Relaxed structures from a DFT study of these cases:
- interstitial O in NiAl (Pm-3m)
- a neutral Al vacancy in NiAl (Pm-3m); reconstructed, with one Ni atom moved from its own site to a site of Al
- O trapped at a vacancy of Al in NiAl (Pm-3m)
- a neutral Ni vacancy in NiAl (Pm-3m)
- O trapped at a vacancy of Ni in NiAl (Pm-3m)
- O migration by the interstitial mechanism in NiAl (Pm-3m)

They can include metastable forms, forms that only their symmetry keeps from distorting, and reference structures, such as a clean host or a free molecule. Many lattices were held, and may come from another functional. Learned potentials proposed many of the starting structures, and made any amorphous part.

A supercell (54 Al, 54 Ni and 1 O atoms), relaxed in r2SCAN:
109
Lattice="8.5857 0 8.5857 0 8.5857 8.5857 -8.5857 0 8.5857" pbc="T T T"
Ni -0.033 0.01 2.876
Ni -0.079 2.861 2.997
Al -1.453 1.417 4.314
Al 1.432 1.438 4.312
Ni -2.852 2.861 5.715
Ni -0.007 2.861 5.751
Ni 2.87 2.861 5.751
Al -4.252 1.38 7.107
Al -1.428 1.418 7.153
Al 1.432 1.431 7.164
Al 4.291 1.42 7.153
Al -1.429 4.303 7.153
Al 1.431 4.291 7.164
Ni -5.436 2.86 8.438
Ni -2.86 2.861 8.561
Ni -0.029 2.861 8.568
Ni 2.892 2.861 8.568
Ni -2.853 5.737 8.591
Ni 0.002 5.732 8.583
Al -4.267 1.428 10.027
Al -1.424 1.432 10.013
Al 1.431 1.444 10.01
Al 4.287 1.433 10.014
Al 7.13 1.427 10.028
Al -4.267 4.295 10.027
Al -1.424 4.29 10.013
Al 1.432 4.279 10.01
Al 4.287 4.29 10.013
Al 1.431 7.135 10.018
Al -1.428 7.158 10.013
Al -7.154 1.286 10.095
Ni -2.848 5.726 11.443
Ni -0.002 5.728 11.443
Ni 2.865 5.728 11.444
Ni 5.712 5.727 11.443
Ni -5.689 0.01 11.461
Ni -2.847 2.861 11.462
Ni -0.005 2.861 11.456
Ni 2.868 2.862 11.457
Ni 5.71 2.862 11.463
Ni -5.689 5.711 11.462
Ni -5.644 2.862 11.582
Al -4.27 1.418 12.9
Al -1.424 1.43 12.878
Al 1.432 1.427 12.867
Al 4.287 1.429 12.877
Al -7.155 4.285 12.899
Al -4.27 4.305 12.9
Al -1.423 4.293 12.877
Al 1.431 4.296 12.866
Al 4.287 4.293 12.877
Al 7.133 4.306 12.901
Al -4.29 7.155 12.872
Al -1.432 7.152 12.872
Al 1.432 7.163 12.865
Al 4.296 7.154 12.872
Ni -2.871 2.862 14.301
Ni 0.011 2.861 14.319
Ni 2.853 2.861 14.318
Ni -5.727 5.727 14.307
Ni -2.865 5.744 14.299
Ni 0 5.746 14.288
Ni 2.863 5.746 14.287
Ni 5.729 5.745 14.298
Ni -5.722 8.562 14.287
Ni -2.856 8.563 14.298
Ni 0.004 8.582 14.306
Ni 2.859 8.582 14.307
Ni 5.72 8.564 14.299
Al -1.47 1.381 15.694
Al 1.432 1.404 15.699
Al -4.294 4.304 15.739
Al -1.47 4.341 15.693
Al 1.432 4.319 15.7
Al 4.333 4.342 15.693
Al -7.155 7.148 15.734
Al -4.293 7.149 15.738
Al -1.429 7.158 15.738
Al 1.432 7.161 15.734
Al 4.293 7.158 15.738
Al 7.156 7.151 15.738
Ni -0.287 2.861 17.027
Ni -2.864 2.861 17.148
Ni -5.725 5.733 17.168
Ni -2.868 5.737 17.177
Ni 0.011 5.732 17.159
Ni 2.852 5.733 17.16
Ni -8.575 8.577 17.159
Ni -5.733 8.577 17.159
Ni -2.854 8.571 17.177
Ni 0.002 8.575 17.169
Ni 2.862 8.576 17.169
Ni 5.715 8.572 17.177
O 1.431 2.862 17.879
Al -1.455 4.295 18.614
Al -4.295 7.158 18.599
Al -1.428 7.151 18.599
Al 1.432 7.175 18.605
Al 4.291 7.15 18.6
Al 1.432 4.437 18.68
Ni -0.033 5.713 20.048
Ni -2.849 8.582 20.028
Ni -0.002 8.581 20.031
Ni 2.865 8.581 20.03
Ni 5.712 8.582 20.029
Al 1.432 7.145 21.451
Al -1.433 7.156 21.458
Ni 0.004 5.727 22.893
Ni -0.001 8.564 22.873

A supercell (54 Al, 54 Ni and 1 O atoms), relaxed in r2SCAN:
109
Lattice="8.5857 0 8.5857 0 8.5857 8.5857 -8.5857 0 8.5857" pbc="T T T"
Al -1.45 1.423 4.31
Al 1.431 1.415 4.318
Ni -2.862 2.862 5.724
Ni 0.005 2.862 5.726
Ni 2.858 2.862 5.725
Al -4.274 1.424 7.137
Al -1.429 1.436 7.153
Al 1.431 1.43 7.159
Al 4.292 1.436 7.152
Al -1.43 4.289 7.153
Al 1.431 4.294 7.159
Ni -5.613 2.862 8.478
Ni -2.854 2.862 8.59
Ni -0.006 2.863 8.582
Ni 2.868 2.862 8.582
Ni 5.716 2.862 8.589
Ni -0.009 5.726 8.573
Al -7.156 1.138 10.01
Al -4.265 1.414 10.016
Al -1.423 1.429 10.016
Al 1.431 1.44 10.016
Al 4.286 1.429 10.017
Al 7.128 1.415 10.016
Al -4.265 4.311 10.016
Al -1.424 4.296 10.016
Al 1.431 4.284 10.016
Al 4.286 4.296 10.016
Al 1.431 7.088 10.016
Al -1.434 7.152 10.016
O -7.14 2.864 10.057
Ni -2.855 2.862 11.443
Ni -0.007 2.862 11.45
Ni 5.716 2.862 11.443
Ni 2.87 2.862 11.45
Ni -5.701 5.739 11.472
Ni -2.854 5.732 11.451
Ni -0.009 5.726 11.459
Ni 2.872 5.726 11.459
Ni 5.717 5.731 11.451
Ni -2.868 8.579 11.451
Ni -0.022 8.572 11.474
Ni 2.885 8.571 11.472
Ni -5.605 2.863 11.555
Ni 8.468 2.862 11.552
Al -4.273 1.423 12.896
Al -1.431 1.436 12.879
Al 1.432 1.431 12.873
Al 4.292 1.435 12.879
Al -7.155 4.31 12.904
Al -4.273 4.302 12.896
Al -1.429 4.289 12.879
Al 1.431 4.294 12.873
Al 4.292 4.289 12.879
Al 7.136 4.302 12.897
Al -1.438 7.149 12.886
Al 1.432 7.149 12.883
Al 4.301 7.15 12.887
Al -4.285 7.161 12.886
Ni -2.86 2.862 14.31
Ni 0.004 2.862 14.304
Ni 2.858 2.862 14.304
Ni -5.719 5.732 14.315
Ni -2.862 5.725 14.309
Ni -0.004 5.729 14.305
Ni 2.867 5.729 14.305
Ni 5.724 5.726 14.309
Ni 8.581 5.732 14.316
Ni -5.719 8.58 14.305
Ni -2.861 8.584 14.309
Ni -0.005 8.579 14.314
Ni 2.867 8.579 14.315
Ni 5.724 8.585 14.309
Al -1.449 1.424 15.723
Al 1.431 1.417 15.717
Al -4.294 4.288 15.739
Al -1.449 4.3 15.723
Al 1.431 4.307 15.717
Al 4.313 4.301 15.723
Al -4.285 7.149 15.732
Al -7.155 7.152 15.736
Al -1.439 7.161 15.731
Al 1.431 7.159 15.736
Al 4.301 7.16 15.732
Al 7.147 7.15 15.732
Ni -0.11 2.862 17.067
Ni -0.028 5.738 17.143
Ni 2.89 5.738 17.145
Ni -5.696 8.573 17.146
Ni 8.559 8.573 17.144
Ni -5.714 5.727 17.159
Ni -2.869 5.731 17.167
Ni 5.732 5.732 17.167
Ni -2.854 8.579 17.167
Ni -0.01 8.583 17.159
Ni 2.873 8.584 17.16
Ni 5.716 8.58 17.167
Al -1.457 4.31 18.602
Al 1.429 4.588 18.596
Al -4.288 7.151 18.602
Al -1.434 7.159 18.602
Al 1.431 7.222 18.602
Al 4.297 7.159 18.603
Ni -2.854 8.579 20.036
Ni -0.009 8.584 20.046
Ni 2.871 8.584 20.044
Ni -0.023 5.739 20.059
Al -1.439 7.16 21.472
Al 1.431 7.16 21.469
Ni -0.004 8.581 22.889

A supercell (54 Al, 54 Ni and 1 O atoms), relaxed in r2SCAN:
109
Lattice="8.5857 0 8.5857 0 8.5857 8.5857 -8.5857 0 8.5857" pbc="T T T"
Ni -2.84 0.017 2.856
Ni 0.006 2.868 2.921
Al -1.423 1.43 4.304
Al 1.439 1.431 4.312
Ni -5.73 0.013 5.748
Ni -2.862 0.01 5.721
Ni 2.865 0.002 5.722
Ni -2.862 2.851 5.721
Ni 0.008 2.863 5.725
Al 4.285 1.431 7.148
Al -1.44 4.28 7.144
Al -4.277 1.43 7.161
Al -1.421 1.431 7.162
Al 1.43 1.431 7.17
Al 1.442 4.283 7.156
Ni -0.098 8.182 8.504
Ni 2.887 0.003 8.586
Ni 5.742 0.015 8.584
Ni -5.652 2.87 8.592
Ni -2.856 2.862 8.593
Ni -0.011 2.894 8.576
Ni 2.886 2.858 8.586
Ni -2.877 5.709 8.595
Ni -0.014 5.699 8.572
Ni 2.887 5.707 8.595
Al -4.268 1.431 10.027
Al -1.414 1.431 10.017
Al 1.42 1.43 10.006
Al 4.298 1.431 10.017
Al 7.216 1.43 9.984
Al -4.284 4.303 10.026
Al -1.43 4.284 10.029
Al 1.431 4.278 10.017
Al 4.302 4.278 10.021
Al 1.445 7.118 10.029
Al -7.058 1.43 10.106
Al -1.458 7.109 10.064
Ni 2.859 0.011 11.446
Ni 2.859 2.849 11.447
Ni 5.746 2.844 11.443
Ni -5.724 2.895 11.446
Ni 2.866 5.697 11.45
Ni 2.862 8.553 11.446
Ni -2.861 0.001 11.452
Ni 0.001 0.002 11.473
Ni -2.861 2.86 11.453
Ni 0.001 2.86 11.472
Ni -2.873 5.72 11.463
Ni 0.01 5.706 11.472
Ni 5.714 5.727 11.462
Ni 0.006 8.579 11.506
Al -4.306 1.431 12.865
Al -1.436 1.431 12.873
Al 1.43 1.431 12.887
Al 4.291 1.43 12.879
Al -7.145 4.303 12.885
Al -4.299 4.299 12.873
Al -1.431 4.293 12.88
Al 1.435 4.279 12.889
Al 4.287 4.266 12.873
Al 7.153 4.293 12.885
Al 1.442 7.144 12.884
Al 4.286 7.148 12.873
Al -4.299 7.181 12.873
Al -1.434 7.154 12.885
Ni -0.004 0.013 14.328
Ni -0.004 2.847 14.328
Ni 2.857 2.848 14.333
Ni -5.721 2.86 14.308
Ni -2.891 2.869 14.279
Ni -8.576 5.708 14.297
Ni -5.71 5.721 14.303
Ni 0.01 5.739 14.297
Ni 2.876 5.726 14.302
Ni 5.694 5.696 14.279
Ni -2.892 5.751 14.279
Ni 0.008 8.583 14.309
Ni 5.695 8.578 14.279
Al -1.49 1.43 15.683
Al -4.292 4.291 15.74
Al 1.475 4.334 15.719
Al 4.302 4.293 15.738
Al -1.505 4.362 15.668
Al -7.111 7.113 15.72
Al 7.081 7.085 15.668
Al -4.284 7.154 15.738
Al -1.44 7.167 15.73
Al 1.442 7.164 15.741
Al 4.293 7.155 15.739
Al 1.408 1.431 15.796
Ni -0.098 3.263 17.086
Ni -2.843 2.845 17.169
Ni -2.876 5.738 17.181
Ni -0.015 5.748 17.156
Ni 2.886 5.74 17.18
Ni -5.652 8.577 17.178
Ni -2.857 8.585 17.179
Ni -0.011 8.554 17.161
O 0.255 1.429 17.389
Al -1.457 4.337 18.649
Al 1.444 4.328 18.614
Al -4.284 7.144 18.612
Al -1.429 7.164 18.614
Al 1.431 7.169 18.602
Al 4.302 7.168 18.607
Ni 2.866 5.749 20.035
Ni 0.009 5.741 20.056
Al -1.432 7.153 21.465
Al 1.435 7.166 21.474

A supercell (53 Al, 54 Ni and 1 O atoms), relaxed in r2SCAN:
108
Lattice="8.5857 0 8.5857 0 8.5857 8.5857 -8.5857 0 8.5857" pbc="T T T"
Ni -2.862 0 2.867
Al -1.38 1.424 4.293
Ni 1.467 1.468 4.255
Ni -2.855 0.001 5.706
Ni -2.847 2.852 5.708
Ni -0.012 2.869 5.721
Ni 2.883 2.883 5.771
Al -4.267 1.399 7.131
Al 1.43 1.43 7.09
Al -1.431 1.429 7.153
Al 4.296 1.423 7.157
Al -1.428 4.288 7.152
Al 1.423 4.295 7.157
Ni -8.558 0.028 8.622
Ni -5.74 0.011 8.621
Ni -2.87 0.007 8.595
Ni 0.008 0.008 8.58
Ni -2.867 2.862 8.61
Ni -0.002 2.851 8.576
Ni 2.854 2.854 8.555
Ni 5.725 2.859 8.586
Ni -2.87 5.715 8.596
Ni -0.002 5.722 8.592
Ni 2.859 5.725 8.586
Al -1.422 1.425 10.011
Al 1.436 1.436 10.013
Al 4.282 1.435 10.017
Al 7.142 1.424 10.015
Al -4.327 1.464 10.049
Al -1.423 4.291 10.012
Al 1.435 4.282 10.017
Al 4.282 4.281 10.017
Al 1.424 7.142 10.015
Al -1.434 7.151 10.025
Al -4.34 4.244 10.062
Al -7.098 1.487 10.223
O -5.724 2.859 10.265
Ni -0.02 2.862 11.447
Ni 8.482 2.891 11.431
Ni -2.897 5.688 11.44
Ni 2.892 8.48 11.432
Ni -2.896 0.035 11.457
Ni -2.8 2.852 11.457
Ni 2.862 2.862 11.459
Ni 5.735 2.857 11.454
Ni 0 5.723 11.453
Ni 2.858 5.735 11.454
Ni -0.014 8.573 11.451
Al -4.423 1.464 12.85
Al -7.122 4.163 12.848
Al -1.432 1.419 12.884
Al 1.432 1.432 12.875
Al 4.289 1.431 12.875
Al -4.308 4.276 12.875
Al -1.43 4.298 12.885
Al 1.43 4.289 12.875
Al 4.289 4.289 12.877
Al 7.146 4.306 12.887
Al -1.442 7.144 12.872
Al 4.306 7.146 12.887
Al -4.287 7.155 12.885
Al 1.425 7.206 12.879
Ni -2.871 0.009 14.302
Ni -2.881 2.847 14.283
Ni -0.02 2.857 14.304
Ni 2.862 2.863 14.333
Ni -8.576 5.714 14.301
Ni -5.739 5.705 14.283
Ni -2.862 5.723 14.319
Ni 0.001 5.732 14.292
Ni 2.852 5.738 14.294
Ni 5.73 5.729 14.306
Ni -5.728 8.566 14.304
Ni -0.006 8.579 14.305
Ni 2.869 8.573 14.307
Al -1.435 1.428 15.744
Al 1.4 1.399 15.721
Al -4.291 4.295 15.744
Al -1.432 4.284 15.74
Al 1.398 4.319 15.716
Al 4.318 4.318 15.717
Al -7.157 7.151 15.744
Al -4.302 7.153 15.74
Al -1.427 7.16 15.74
Al 1.429 7.154 15.739
Al 4.288 7.157 15.738
Al 7.16 7.16 15.748
Ni 2.853 2.855 16.889
Ni 0.012 2.846 17.206
Ni -2.862 5.724 17.173
Ni 0.005 5.717 17.181
Ni 2.862 5.719 17.196
Ni 2.852 8.583 17.161
Ni 5.722 8.583 17.177
Al -1.443 4.298 18.595
Al 1.465 4.259 18.634
Al -4.287 7.142 18.595
Al -1.428 7.158 18.611
Al 1.425 7.164 18.597
Al 4.291 7.163 18.598
Ni -2.862 5.723 20.028
Ni 0.035 5.69 20.043
Ni 2.852 5.784 20.043
Ni -0.004 8.582 20.034
Ni 2.863 8.565 20.033
Al -1.432 7.154 21.455
Al 1.419 7.153 21.469
Ni -0.009 8.577 22.886

A supercell (53 Al, 54 Ni and 1 O atoms), relaxed in r2SCAN:
108
Lattice="8.5857 0 8.5857 0 8.5857 8.5857 -8.5857 0 8.5857" pbc="T T T"
Ni -2.861 0.003 2.873
Al -1.37 1.428 4.29
Ni 1.411 1.472 4.314
Ni -2.857 0.017 5.715
Ni -0.023 0.005 5.746
Ni -2.855 2.846 5.72
Ni -0.03 2.87 5.753
Ni 2.905 2.891 5.816
Al -4.294 1.424 7.15
Al 1.437 1.429 7.091
Al -1.453 1.435 7.177
Al 4.298 1.421 7.168
Al -1.436 4.285 7.16
Al 1.419 4.295 7.16
Ni -8.56 0.025 8.606
Ni -5.74 0.023 8.585
Ni -2.885 0 8.608
Ni 0.01 0.018 8.581
Ni 2.852 0.001 8.586
Ni 5.722 0.001 8.586
Ni 0.004 2.846 8.578
Ni -2.899 2.872 8.623
Ni 2.858 2.86 8.573
Ni 5.724 2.858 8.585
Ni -0.006 5.719 8.579
Al -1.425 1.425 10.016
Al 1.439 1.434 10.019
Al 4.285 1.432 10.023
Al 7.14 1.421 10.011
Al -4.302 1.463 10.03
Al -4.317 4.286 10.041
Al -1.424 4.298 10.006
Al 1.43 4.291 10.017
Al 4.287 4.291 10.021
Al 1.404 7.128 9.989
Al -1.434 7.158 10.019
Al -7.1 1.496 10.157
O -5.636 1.665 11.362
Ni -0.013 2.865 11.441
Ni 2.862 2.883 11.448
Ni 8.494 2.889 11.408
Ni -2.869 5.706 11.446
Ni -0.008 8.579 11.42
Ni -2.859 0.022 11.465
Ni -2.785 2.87 11.456
Ni 5.736 2.857 11.454
Ni -5.735 5.727 11.462
Ni -0.014 5.721 11.456
Ni 2.849 5.745 11.463
Ni 2.832 8.307 11.479
Al -4.428 1.497 12.824
Al -7.124 4.151 12.849
Al -1.421 1.428 12.881
Al 1.436 1.435 12.876
Al 4.287 1.434 12.872
Al -4.302 4.291 12.865
Al -1.425 4.298 12.893
Al 1.427 4.289 12.883
Al 4.291 4.29 12.88
Al 7.15 4.293 12.891
Al 4.323 7.127 12.905
Al -4.291 7.153 12.885
Al -1.44 7.155 12.88
Al 1.384 7.178 12.924
Ni -2.881 0.025 14.282
Ni -0.005 0.004 14.312
Ni -2.895 2.85 14.276
Ni -0.012 2.858 14.32
Ni 2.868 2.866 14.325
Ni -8.573 5.71 14.297
Ni -5.739 5.695 14.289
Ni -2.861 5.728 14.315
Ni -0.005 5.721 14.316
Ni 2.853 5.719 14.321
Ni 5.73 5.716 14.315
Ni -5.723 8.579 14.306
Ni 2.892 8.578 14.315
Al -1.433 1.434 15.743
Al 1.43 1.426 15.733
Al -4.28 4.302 15.75
Al -1.433 4.281 15.745
Al 1.416 4.298 15.737
Al 4.303 4.298 15.735
Al -7.157 7.152 15.734
Al -4.3 7.156 15.735
Al -1.434 7.165 15.745
Al 1.431 7.155 15.749
Al 4.291 7.158 15.742
Al 7.158 7.166 15.737
Ni 2.855 2.868 17.097
Ni 0.034 2.846 17.207
Ni -5.725 5.718 17.159
Ni -2.861 5.724 17.173
Ni -0.004 5.727 17.17
Ni 2.862 5.708 17.178
Ni 5.725 5.732 17.17
Al -1.439 4.301 18.592
Al 1.447 4.291 18.614
Al -4.28 7.137 18.593
Al -1.423 7.156 18.61
Al 1.425 7.152 18.6
Al 4.293 7.156 18.602
Ni -2.846 5.717 20.034
Ni 0.003 8.582 20.032
Ni 2.861 8.558 20.035
Ni 0.021 5.692 20.052
Al 1.426 7.15 21.47
Al -1.423 7.152 21.465

A supercell (54 Al, 53 Ni and 1 O atoms), relaxed in r2SCAN:
108
Lattice="8.5857 0 8.5857 0 8.5857 8.5857 -8.5857 0 8.5857" pbc="T T T"
Ni -2.831 0 2.831
Ni 0 0.003 2.936
Ni 0 2.85 2.851
Al -1.444 1.44 4.295
Al 1.445 1.44 4.295
Ni 0.001 0.005 5.699
Ni 0 2.851 5.709
Ni 5.753 0 5.753
Al -4.289 1.438 7.144
Al 4.289 1.44 7.143
Al -1.459 4.269 7.127
Al 1.46 4.27 7.126
Al -1.429 1.426 7.156
Al 1.431 1.427 7.155
Ni -5.653 0.002 8.586
Ni -2.884 0.002 8.587
Ni 0.001 0.015 8.586
Ni 2.884 0.002 8.585
Ni 5.649 0.004 8.585
Ni -5.733 2.846 8.586
Ni 5.733 2.848 8.585
Ni -2.876 2.852 8.587
Ni 0.001 2.875 8.586
Ni 2.877 2.853 8.586
Ni 0.003 5.431 8.587
O -0.01 7.409 8.59
Al -7.175 1.423 9.996
Al -4.29 1.438 10.028
Al -1.429 1.426 10.017
Al 1.431 1.426 10.017
Al 4.29 1.439 10.028
Al 7.176 1.424 9.995
Al -4.295 4.295 10.014
Al -1.459 4.269 10.046
Al 1.461 4.269 10.047
Al 4.296 4.296 10.013
Al -1.39 7.197 9.975
Al 1.387 7.198 9.974
Ni -5.724 2.868 11.446
Ni 5.724 2.867 11.445
Ni -2.852 5.737 11.439
Ni 0.001 5.75 11.447
Ni 2.855 5.736 11.441
Ni 2.833 8.585 11.419
Ni 0 0.005 11.473
Ni 0.001 2.85 11.464
Ni -2.868 2.858 11.453
Ni 2.869 2.858 11.454
Al -4.293 1.422 12.879
Al -1.444 1.44 12.877
Al 1.445 1.439 12.877
Al 4.294 1.421 12.879
Al -7.157 4.294 12.876
Al -4.292 4.303 12.878
Al -1.428 4.294 12.881
Al 1.43 4.293 12.882
Al 4.294 4.302 12.879
Al 7.157 4.294 12.877
Al -1.436 7.15 12.887
Al 1.437 7.149 12.887
Al -4.291 7.164 12.878
Al 4.294 7.164 12.879
Ni 0 0.002 14.238
Ni 0.001 2.848 14.321
Ni -5.717 2.86 14.303
Ni -2.862 2.868 14.311
Ni 2.863 2.866 14.312
Ni 5.718 2.857 14.305
Ni -5.731 5.736 14.315
Ni -2.86 5.732 14.312
Ni 0.001 5.724 14.304
Ni 2.861 5.731 14.312
Ni 5.732 5.735 14.318
Ni -5.752 8.584 14.338
Ni -2.863 8.583 14.309
Ni 2.864 8.583 14.308
Al -4.29 4.296 15.744
Al -1.435 4.298 15.736
Al 1.436 4.298 15.736
Al 4.291 4.294 15.744
Al 4.285 7.15 15.734
Al -4.284 7.15 15.734
Al -1.422 7.161 15.747
Al 1.424 7.16 15.746
Al -1.411 1.423 15.762
Al 1.411 1.422 15.762
Al -7.199 7.198 15.786
Al 7.196 7.197 15.784
Ni 0 2.882 17.172
Ni -2.867 5.728 17.171
Ni 0.001 5.704 17.171
Ni 2.867 5.727 17.171
Ni 5.727 5.75 17.171
Ni -5.729 5.753 17.172
Al -1.436 4.299 18.607
Al 1.436 4.298 18.607
Al 4.285 7.15 18.608
Al -4.284 7.15 18.61
Al -1.423 7.16 18.597
Al 1.424 7.16 18.597
Ni -2.86 5.731 20.032
Ni 0 5.724 20.038
Ni 2.86 5.732 20.032
Ni -2.863 8.583 20.035
Ni 2.865 8.582 20.034
Al -1.436 7.149 21.457
Al 1.437 7.149 21.457
Ni 0 5.751 22.899
